Relaxed surfaces of TcSn7Ge24Te32 (R3m)

Miller indices refer to the conventional cell with roughly a = 16.9 Å, c = 21.9 Å. A slab's termination, or an adsorbate's site, needn't be the most stable one. Unless it was free, the lattice is the bulk crystal's, which may come from another functional.

A (10-11) slab (24 Ge, 7 Sn, 1 Tc and 32 Te atoms, net moment 1 μB), relaxed in r2SCAN+rVV10 with the first 32 atoms held:
64
Lattice="12.1841 0 0 -0.4721 12.1749 0 0 0 23.7903" pbc="T T F"
Ge 2.763 0.241 10.298
Ge 8.909 0.239 10.27
Ge 5.722 3.281 10.272
Ge 11.818 3.263 10.27
Ge 2.555 6.324 10.271
Ge 8.656 6.33 10.272
Ge 5.492 9.377 10.271
Ge 11.579 9.405 10.298
Te 5.595 0.466 10.441
Te 5.366 6.558 10.446
Te 11.464 6.566 10.441
Te 2.443 3.502 10.484
Te 8.542 3.503 10.499
Te 2.201 9.603 10.489
Te 8.307 9.598 10.484
Te 11.682 0.483 10.706
Ge 2.557 3.376 13.306
Ge 8.665 3.386 13.315
Ge 2.291 9.517 13.307
Ge 8.437 9.489 13.306
Sn 5.696 0.441 13.391
Tc 11.689 0.477 13.426
Sn 5.384 6.542 13.412
Sn 11.492 6.466 13.391
Te 2.22 0.588 13.533
Te 8.823 0.582 13.527
Te 11.472 3.336 13.527
Te 5.358 3.562 13.526
Te 2.249 6.681 13.526
Te 8.36 6.683 13.526
Te 5.123 9.669 13.526
Te 11.21 9.934 13.533
Sn 5.764 0.305 7.49
Te 2.597 0.491 7.495
Te 8.725 0.484 7.508
Te 11.567 3.438 7.508
Te 5.46 3.465 7.463
Sn 5.533 6.398 7.481
Sn 11.63 6.403 7.49
Te 2.37 6.585 7.465
Te 8.461 6.584 7.463
Te 5.224 9.551 7.465
Te 11.322 9.561 7.495
Sn 11.862 0.31 7.688
Ge 2.716 3.256 7.704
Ge 8.805 3.25 7.729
Ge 2.474 9.341 7.698
Ge 8.564 9.335 7.704
Te 11.566 0.595 16.113
Te 2.303 3.648 16.226
Te 8.397 3.643 16.207
Te 2.066 9.734 16.228
Te 8.156 9.732 16.226
Ge 2.693 0.315 16.253
Ge 8.778 0.308 16.261
Ge 5.636 3.376 16.264
Ge 11.745 3.392 16.261
Ge 2.459 6.416 16.269
Ge 8.557 6.413 16.264
Ge 5.396 9.469 16.269
Ge 11.501 9.472 16.253
Te 5.468 0.599 16.42
Te 11.325 6.688 16.42
Te 5.226 6.694 16.453

A (11-20) slab (48 Ge, 14 Sn, 2 Tc and 64 Te atoms, net moment 2 μB), relaxed in r2SCAN+rVV10 with the first 84 atoms held:
128
Lattice="12.1841 0 0 0.9442 17.5361 0 0 0 35.549" pbc="T T F"
Te 0.502 6.917 11.588
Te 0.712 10.929 11.64
Sn 0.008 0 13.551
Sn 6.102 0.014 13.551
Te 3.137 0.186 13.551
Te 9.231 0.183 13.551
Ge 6.22 4.252 13.551
Ge 12.318 4.291 13.551
Te 3.405 4.56 13.551
Te 9.511 4.566 13.551
Sn 6.488 8.75 13.551
Tc 0.495 8.799 13.551
Te 3.361 8.946 13.551
Te 9.964 8.954 13.551
Ge 6.706 13.013 13.551
Ge 12.795 12.995 13.551
Te 3.889 13.332 13.551
Te 9.991 13.316 13.551
Te 0.502 6.917 15.514
Te 0.712 10.929 15.462
Te 0.248 2.346 15.624
Te 6.346 2.344 15.632
Ge 9.421 6.459 15.64
Ge 3.519 10.817 15.649
Ge 9.627 10.805 15.649
Te 6.826 11.091 15.62
Ge 3.056 2.059 15.666
Ge 9.157 2.054 15.669
Ge 3.275 6.439 15.659
Te 6.589 6.721 15.693
Ge 3.768 15.212 15.67
Ge 9.867 15.204 15.667
Te 0.956 15.486 15.717
Te 7.055 15.495 15.696
Sn 12.876 13.089 17.731
Te 3.17 0.18 17.79
Te 9.269 0.169 17.78
Sn 12.404 4.321 17.818
Sn 6.328 4.39 17.78
Te 3.352 4.571 17.764
Te 9.463 4.569 17.765
Ge 6.462 8.631 17.767
Ge 12.55 8.616 17.757
Te 3.642 8.948 17.759
Te 9.741 8.938 17.769
Sn 6.801 13.158 17.769
Te 3.824 13.339 17.785
Te 9.935 13.337 17.784
Ge 6.934 17.399 17.782
Ge 13.022 17.384 17.792
Te 0.484 6.718 19.832
Ge 3.047 2.049 19.9
Ge 9.155 2.037 19.9
Te 6.354 2.323 19.929
Ge 3.296 6.444 19.879
Ge 9.394 6.436 19.882
Te 6.583 6.727 19.853
Ge 3.528 10.827 19.883
Ge 9.629 10.822 19.88
Te 0.721 11.114 19.925
Te 6.818 11.112 19.917
Ge 3.747 15.207 19.89
Ge 9.894 15.228 19.909
Te 7.061 15.489 19.856
Te 0.974 15.685 20.035
Te 0.24 2.161 20.087
Tc 0.023 0.031 21.998
Te 2.889 0.178 21.998
Te 9.492 0.186 21.998
Ge 6.234 4.245 21.998
Ge 12.323 4.227 21.998
Te 9.519 4.548 21.998
Te 3.417 4.564 21.998
Sn 0.481 8.768 21.998
Sn 6.574 8.782 21.998
Te 3.609 8.954 21.998
Te 9.703 8.951 21.998
Ge 6.692 13.02 21.998
Ge 12.79 13.059 21.998
Te 3.877 13.328 21.998
Te 9.983 13.334 21.998
Sn 6.96 17.518 21.998
Te 0.24 2.161 23.909
Te 0.974 15.685 23.961
Te 6.662 7.019 7.217
Te 0.539 6.832 7.385
Ge 3.273 6.853 7.611
Ge 9.379 6.885 7.572
Sn 0.283 4.146 8.607
Sn 6.4 4.66 9.097
Te 9.651 4.742 9.331
Te 3.369 4.737 9.369
Ge 6.397 8.666 9.397
Te 3.601 8.935 9.398
Te 9.687 8.933 9.401
Ge 12.472 8.634 9.465
Ge 3.263 6.738 11.284
Te 6.635 6.65 11.322
Ge 9.506 6.755 11.291
Te 0.35 2.55 11.433
Te 6.442 2.481 11.473
Te 6.841 11.2 11.487
Ge 3.433 10.971 11.723
Ge 9.521 10.995 11.735
Ge 3.045 2.404 11.81
Ge 9.146 2.405 11.803
Ge 3.517 11.172 23.739
Ge 9.618 11.173 23.746
Ge 2.961 2.203 23.826
Ge 9.049 2.227 23.814
Te 6.369 2.432 24.062
Te 6.914 11.249 24.076
Te 0.822 11.318 24.116
Te 7.107 15.418 24.227
Ge 3.735 15.506 24.265
Ge 9.978 15.523 24.258
Te 9.215 0.165 26.148
Ge 12.944 17.402 26.084
Te 3.129 0.167 26.151
Te 3.841 13.505 26.18
Te 10.123 13.51 26.218
Ge 6.869 17.434 26.152
Sn 6.873 13.428 26.452
Sn 0.755 12.914 26.942
Ge 3.745 15.621 27.938
Ge 9.852 15.653 27.977
Te 1.011 15.6 28.164
Te 7.134 15.787 28.332

A (10-11) slab (24 Ge, 7 Sn, 1 Tc and 32 Te atoms, net moment 1 μB), relaxed in r2SCAN+rVV10 with the first 32 atoms held:
64
Lattice="12.1841 0 0 -0.4721 12.1749 0 0 0 23.7946" pbc="T T F"
Sn 5.696 0.441 10.342
Ge 2.557 3.376 10.256
Ge 8.665 3.386 10.265
Sn 11.492 6.466 10.342
Ge 2.291 9.517 10.257
Ge 8.437 9.489 10.256
Tc 11.689 0.477 10.376
Sn 5.384 6.542 10.363
Te 2.22 0.588 10.483
Te 8.823 0.582 10.478
Te 11.472 3.336 10.478
Te 5.358 3.562 10.476
Te 2.249 6.681 10.476
Te 8.36 6.683 10.476
Te 5.123 9.669 10.476
Te 11.21 9.934 10.483
Te 11.472 0.685 13.23
Ge 2.557 0.465 13.278
Ge 8.665 0.475 13.287
Ge 5.478 3.511 13.299
Ge 11.574 3.498 13.287
Ge 2.318 6.557 13.296
Ge 8.416 6.565 13.299
Ge 5.25 9.605 13.296
Ge 11.346 9.602 13.278
Te 5.358 0.692 13.456
Te 2.193 3.73 13.51
Te 8.295 3.741 13.521
Te 5.129 6.787 13.477
Te 11.228 6.795 13.456
Te 1.971 9.825 13.509
Te 8.07 9.839 13.51
Te 5.435 0.637 7.349
Te 5.189 6.729 7.342
Te 11.286 6.719 7.349
Te 2.301 3.641 7.488
Te 8.397 3.643 7.508
Te 2.063 9.736 7.489
Te 8.163 9.734 7.488
Ge 2.689 0.341 7.705
Ge 8.798 0.333 7.689
Te 11.562 0.598 7.696
Ge 5.61 3.388 7.672
Ge 11.721 3.371 7.689
Ge 2.449 6.438 7.667
Ge 8.544 6.438 7.672
Ge 5.374 9.478 7.667
Ge 11.475 9.475 7.705
Te 8.481 0.718 16.149
Te 11.324 3.673 16.149
Te 2.369 0.723 16.223
Ge 2.481 3.476 16.234
Ge 8.569 3.477 16.225
Te 5.222 3.694 16.227
Te 2.133 6.813 16.228
Te 8.223 6.814 16.227
Ge 2.241 9.565 16.239
Ge 8.335 9.561 16.234
Te 4.987 9.779 16.228
Te 11.081 9.78 16.223
Sn 11.645 0.519 16.284
Sn 5.542 0.516 16.451
Sn 5.313 6.61 16.481
Sn 11.411 6.617 16.451

A (10-14) slab (48 Ge, 14 Sn, 2 Tc and 64 Te atoms, net moment 2 μB), relaxed in r2SCAN+rVV10 with the first 48 atoms held:
128
Lattice="16.8938 0 0 0 20.8291 0 0 0 26.9079" pbc="T T F"
Ge 2.108 4.206 11.977
Ge 6.328 4.199 11.998
Ge 10.566 4.199 11.998
Ge 14.786 4.206 11.977
Ge 2.116 14.603 11.999
Ge 6.358 14.608 12.034
Ge 10.536 14.608 12.034
Ge 14.778 14.603 11.999
Te 1.911 9.369 12.243
Te 14.983 9.369 12.243
Te 6.374 9.521 12.35
Te 10.519 9.521 12.35
Te 6.378 19.908 12.349
Te 10.515 19.908 12.349
Te 2.081 19.93 12.353
Te 14.813 19.93 12.353
Ge 0 0.776 13.277
Ge 8.447 0.762 13.285
Ge 0 11.164 13.272
Ge 8.447 11.22 13.303
Sn 4.229 0.833 13.443
Sn 12.664 0.833 13.443
Te 0 6.27 13.403
Sn 4.18 11.199 13.392
Sn 12.713 11.199 13.392
Te 4.208 6.121 13.64
Te 8.447 6.143 13.616
Te 12.686 6.121 13.64
Te 4.229 16.522 13.641
Te 12.665 16.522 13.641
Te 0 16.554 13.616
Te 8.447 16.416 13.838
Ge 2.098 7.76 14.546
Ge 14.796 7.76 14.546
Ge 6.332 7.764 14.559
Ge 10.562 7.764 14.559
Ge 2.118 18.169 14.563
Ge 6.349 18.156 14.552
Ge 10.545 18.156 14.552
Ge 14.776 18.169 14.563
Te 2.142 2.655 14.92
Te 6.302 2.663 14.918
Te 10.592 2.663 14.918
Te 14.752 2.655 14.92
Te 2.166 13.074 14.907
Te 14.728 13.074 14.907
Te 6.484 13.232 15.03
Te 10.41 13.232 15.03
Te 2.004 12.416 7.279
Te 14.89 12.416 7.279
Te 6.442 12.489 7.261
Te 10.452 12.489 7.261
Sn 4.222 14.168 8.166
Sn 12.671 14.168 8.166
Ge 0 13.948 8.338
Ge 8.447 14.002 8.334
Te 8.447 9.253 8.39
Te 4.233 9.17 8.521
Te 12.661 9.17 8.521
Te 0 9.118 8.731
Ge 2.163 10.757 9.448
Ge 6.349 10.752 9.416
Ge 10.545 10.752 9.416
Ge 14.731 10.757 9.448
Te 6.187 5.764 9.742
Te 10.707 5.764 9.742
Te 1.945 6.031 9.919
Te 14.949 6.031 9.919
Te 6.258 16.338 9.89
Te 10.636 16.338 9.89
Te 2.187 16.353 9.876
Te 14.706 16.353 9.876
Ge 4.215 7.45 10.707
Ge 12.679 7.45 10.707
Sn 8.447 7.454 10.673
Tc 0 7.613 10.938
Te 4.225 13.039 10.948
Te 12.668 13.039 10.948
Te 0 13.001 10.995
Te 8.447 13.008 10.994
Sn 0 17.962 10.965
Te 0 2.528 11.147
Te 4.21 2.602 11.105
Te 12.684 2.602 11.105
Ge 4.215 17.756 11.112
Sn 8.447 17.848 11.092
Ge 12.679 17.756 11.112
Te 8.447 2.525 11.152
Ge 4.221 4.36 15.807
Ge 12.673 4.36 15.807
Sn 0 4.526 15.831
Sn 8.447 4.456 16.019
Te 8.447 9.738 16.026
Te 0 9.755 16.036
Tc 8.447 14.819 15.961
Te 4.206 9.664 16.126
Te 12.688 9.664 16.126
Ge 4.251 14.522 16.059
Ge 12.642 14.522 16.059
Sn 0 14.631 16.183
Te 0 20.132 16.219
Te 8.447 20.109 16.221
Te 4.253 20.135 16.31
Te 12.641 20.135 16.31
Ge 2.107 11.251 16.99
Ge 6.358 11.262 16.966
Ge 10.535 11.262 16.966
Ge 14.786 11.251 16.99
Ge 6.371 0.958 17.141
Ge 10.523 0.958 17.141
Ge 2.095 0.941 17.15
Ge 14.799 0.941 17.15
Te 6.63 16.576 17.35
Te 10.264 16.576 17.35
Te 2.104 16.791 17.455
Te 14.789 16.791 17.455
Te 8.447 13.55 18.362
Ge 0 18.384 18.421
Ge 8.447 18.356 18.444
Sn 4.409 18.254 18.585
Sn 12.485 18.254 18.585
Te 4.254 13.426 18.687
Te 12.64 13.426 18.687
Te 0 13.364 18.903
Ge 2.159 14.996 19.625
Ge 6.387 14.966 19.603
Ge 10.507 14.966 19.603
Ge 14.735 14.996 19.625

A (0001) slab (48 Ge, 14 Sn, 2 Tc and 64 Te atoms, net moment 2.3 μB), relaxed in r2SCAN+rVV10 with the first 48 atoms held:
128
Lattice="16.8938 0 0 -8.4469 14.6304 0 0 0 28.9668" pbc="T T F"
Te 6.536 3.774 12.728
Te 10.357 3.774 12.728
Te 8.447 7.083 12.728
Te 0 0 12.907
Te 8.447 0.018 12.898
Te -2.073 3.67 12.881
Te 2.073 3.67 12.881
Te 0 7.277 12.882
Te 4.239 7.306 12.898
Te 12.655 7.306 12.898
Te -6.305 11.001 12.881
Te -2.145 10.992 12.882
Te 2.145 10.992 12.882
Te 6.305 11.001 12.881
Te -4.233 14.591 12.881
Te 4.233 14.591 12.881
Ge 8.447 2.454 14.321
Ge -2.115 6.089 14.334
Ge 2.115 6.089 14.334
Ge 6.349 6.088 14.321
Ge 10.545 6.088 14.321
Ge -4.231 9.754 14.334
Ge 4.231 9.754 14.334
Ge -2.116 13.417 14.334
Ge 2.116 13.417 14.334
Ge 0 2.412 14.369
Sn 4.267 2.463 14.445
Sn 12.627 2.463 14.445
Sn 8.447 9.704 14.445
Ge -6.358 13.425 14.369
Ge 6.358 13.425 14.369
Sn 0 9.754 14.522
Te 6.281 1.238 16.522
Te 10.612 1.238 16.522
Te 4.213 4.821 16.522
Te 12.681 4.821 16.522
Te 0 4.87 16.545
Te -2.081 8.552 16.533
Te 2.081 8.552 16.533
Te 6.378 8.572 16.522
Te 10.515 8.572 16.522
Te -4.229 12.195 16.545
Te 0 12.157 16.533
Te 4.229 12.195 16.545
Te 8.447 4.877 16.555
Te 1.963 1.133 16.692
Te 14.931 1.133 16.692
Te 8.447 12.364 16.692
Sn 0 0 7.509
Te -2.26 6.161 9.145
Te 2.26 6.161 9.145
Te -4.241 9.593 9.145
Te 4.241 9.593 9.145
Te -1.982 13.507 9.145
Te 1.982 13.507 9.145
Te 0 2.38 9.219
Te 0 9.754 9.203
Te -6.386 13.441 9.219
Te 6.386 13.441 9.219
Te 4.242 2.449 9.258
Te 12.651 2.449 9.258
Te 8.447 9.732 9.258
Te 8.447 2.626 9.453
Te 6.498 6.002 9.453
Te 10.396 6.002 9.453
Ge -2.123 8.528 10.597
Ge 2.123 8.528 10.597
Ge 0 12.205 10.597
Ge 6.339 1.21 10.662
Ge 10.555 1.21 10.662
Ge 2.182 1.26 10.676
Ge 14.712 1.26 10.676
Ge 4.217 4.885 10.662
Ge 12.677 4.885 10.662
Sn 0 5.072 10.667
Ge 6.325 8.536 10.662
Ge 10.569 8.536 10.662
Sn -4.054 12.094 10.667
Sn 4.054 12.094 10.667
Ge 8.447 12.111 10.676
Tc 8.447 4.877 10.927
Ge 4.206 0.02 17.937
Ge 12.687 0.02 17.937
Ge 2.12 3.633 17.937
Ge 14.774 3.633 17.937
Ge 0 7.32 17.927
Ge -2.108 10.97 17.927
Ge 2.108 10.97 17.927
Ge 6.361 10.978 17.937
Ge 10.533 10.978 17.937
Ge 6.329 3.654 17.971
Ge 10.565 3.654 17.971
Ge 8.447 7.322 17.971
Tc 0 0 18.121
Sn 8.447 0.1 18.196
Sn 4.31 7.265 18.196
Sn 12.584 7.265 18.196
Te 0 2.109 20.056
Te -6.62 13.576 20.056
Te 6.62 13.576 20.056
Te 4.221 2.437 20.211
Te 12.673 2.437 20.211
Te -2.086 6.099 20.234
Te 2.086 6.099 20.234
Te -4.208 9.775 20.234
Te 0 9.754 20.154
Te 4.208 9.775 20.234
Te 8.447 9.757 20.211
Te -2.122 13.387 20.234
Te 2.122 13.387 20.234
Te 8.447 2.432 20.355
Te 6.329 6.099 20.355
Te 10.565 6.099 20.355
Ge -2.071 8.558 21.635
Ge 2.071 8.558 21.635
Ge 0 12.145 21.635
Ge 2.1 1.213 21.656
Ge 6.353 1.208 21.65
Ge 10.541 1.208 21.65
Ge 14.793 1.213 21.656
Ge 4.223 4.897 21.65
Ge 12.671 4.897 21.65
Ge 6.317 8.525 21.65
Ge 10.577 8.525 21.65
Ge 8.447 12.205 21.656
Sn 0 4.685 21.765
Sn -4.389 12.288 21.765
Sn 4.389 12.288 21.765
